Relaxed crystal structures

NaLi2Bi (Fm-3m), relaxed in r2SCAN:
{"group": "Fm-3m", "cell": {"a": 6.953}, "sites": [["Na", "4a", 0, 0, 0], ["Li", "8c", 0.25, 0.25, 0.25], ["Bi", "4b", 0.5, 0.5, 0.5]]}

Cs3Bi (Fm-3m), relaxed in r2SCAN:
{"group": "Fm-3m", "cell": {"a": 9.366}, "sites": [["Cs", "4a", 0, 0, 0], ["Cs", "8c", 0.25, 0.25, 0.25], ["Bi", "4b", 0.5, 0.5, 0.5]]}

Ba2AuBi (Fm-3m), relaxed in r2SCAN:
{"group": "Fm-3m", "cell": {"a": 8.353}, "sites": [["Ba", "8c", 0.25, 0.25, 0.25], ["Au", "4a", 0, 0, 0], ["Bi", "4b", 0.5, 0.5, 0.5]]}

Sr2AuBi (Fm-3m), relaxed in r2SCAN:
{"group": "Fm-3m", "cell": {"a": 7.97}, "sites": [["Sr", "8c", 0.25, 0.25, 0.25], ["Au", "4a", 0, 0, 0], ["Bi", "4b", 0.5, 0.5, 0.5]]}

Li3Bi (Fm-3m), relaxed in r2SCAN:
{"group": "Fm-3m", "cell": {"a": 6.705}, "sites": [["Li", "4a", 0, 0, 0], ["Li", "8c", 0.25, 0.25, 0.25], ["Bi", "4b", 0.5, 0.5, 0.5]]}

Li3Bi (Fm-3m), relaxed in HSEsol:
{"group": "Fm-3m", "cell": {"a": 6.629}, "sites": [["Li", "4a", 0, 0, 0], ["Li", "8c", 0.25, 0.25, 0.25], ["Bi", "4b", 0.5, 0.5, 0.5]]}

Li2TlBi (Fm-3m), relaxed in r2SCAN:
{"group": "Fm-3m", "cell": {"a": 7.151}, "sites": [["Li", "8c", 0.25, 0.25, 0.25], ["Tl", "4a", 0, 0, 0], ["Bi", "4b", 0.5, 0.5, 0.5]]}
